Relaxed structures: P4/nmm BaHBr(101) on F-43m ZnSe(110)

3 cells of BaHBr(101) on 5 of ZnSe(110), with [1-1-1] along [1-11]; the film is strained by +0.6% and −4.2% in the plane and +1.4% along its normal. The learned potential PET-MAD placed the film on the substrate, for up to three pairs of terminations. DFT then relaxed up to 6 Å on each side of the interface, with the rest of the substrate held and the rest of the film rigid, and the same atoms of each slab alone.

The strained slab of P4/nmm BaHBr(101) alone (30 Ba, 30 Br and 30 H atoms), relaxed in r2SCAN+rVV10:
90
Lattice="-7.9828 5.6447 0 -3.9914 -11.2894 0 0 0 32" pbc="T T F"
Br -4.923 -6.756 6.657
Br -8.914 0.771 6.657
Br -4.924 2.653 6.657
H -11.36 -4.261 7.263
H -7.367 -2.379 7.261
H -3.376 -0.498 7.259
Ba -5.984 -9.589 7.894
Ba -9.975 -2.062 7.893
Ba -5.982 -0.181 7.893
Ba -10.313 -6.323 8.46
Ba -6.322 -4.441 8.458
Ba -2.33 -2.56 8.458
H -8.853 -4.295 9.056
H -4.861 -2.415 9.056
H -0.87 -0.533 9.058
Br -7.363 -7.206 9.87
Br -3.372 -5.326 9.869
Br -7.364 2.201 9.869
Br -3.835 -8.981 10.463
Br -7.826 -1.454 10.463
Br -3.836 0.428 10.464
H -10.32 -6.265 11.123
H -6.329 -4.383 11.123
H -2.338 -2.501 11.123
Ba -8.86 -4.246 11.865
Ba -4.869 -2.364 11.865
Ba -0.878 -0.483 11.864
Ba -5.252 -6.523 12.333
Ba -9.243 1.003 12.333
Ba -5.252 2.885 12.333
H -7.786 -6.378 13.086
H -3.794 -4.496 13.086
H -7.786 3.03 13.086
Br -6.275 -9.32 13.707
Br -10.266 -1.794 13.707
Br -6.275 0.088 13.707
Br -10.749 -5.42 14.411
Br -6.757 -3.539 14.411
Br -2.766 -1.657 14.411
H -5.244 -6.48 15.03
H -9.236 1.047 15.03
H -5.244 2.928 15.03
Ba -7.778 -6.334 15.783
Ba -3.786 -4.452 15.783
Ba -7.778 3.074 15.783
Ba -4.155 -8.592 16.233
Ba -8.146 -1.066 16.233
Ba -4.155 0.816 16.233
H -6.689 -8.446 16.986
H -2.697 -6.565 16.986
H -6.689 0.962 16.986
Br -9.169 -3.862 17.608
Br -5.178 -1.981 17.608
Br -1.186 -0.099 17.608
Br -5.66 -5.608 18.312
Br -1.669 -3.726 18.312
Br -5.66 3.8 18.312
H -4.147 -8.548 18.931
H -8.139 -1.022 18.931
H -4.147 0.86 18.931
Ba -6.681 -8.402 19.684
Ba -2.689 -6.521 19.684
Ba -6.681 1.005 19.684
Ba -11.04 -5.016 20.134
Ba -7.049 -3.134 20.134
Ba -3.058 -1.253 20.134
H -9.584 -3.003 20.878
H -5.593 -1.121 20.878
H -1.601 0.76 20.878
Br -8.093 -5.931 21.537
Br -4.102 -4.049 21.537
Br -8.093 3.477 21.537
Br -4.562 -7.71 22.14
Br -8.553 -0.183 22.14
Br -4.562 1.698 22.14
H -11.053 -4.982 22.934
H -7.061 -3.1 22.934
H -3.07 -1.219 22.934
Ba -9.591 -2.949 23.548
Ba -5.599 -1.067 23.548
Ba -1.608 0.814 23.548
Ba -5.943 -5.316 24.116
Ba -1.952 -3.434 24.116
Ba -5.943 4.092 24.116
H -8.545 -5.03 24.759
H -4.554 -3.148 24.759
H -0.562 -1.267 24.759
Br -6.995 -8.156 25.365
Br -3.004 -6.274 25.365
Br -6.995 1.252 25.365
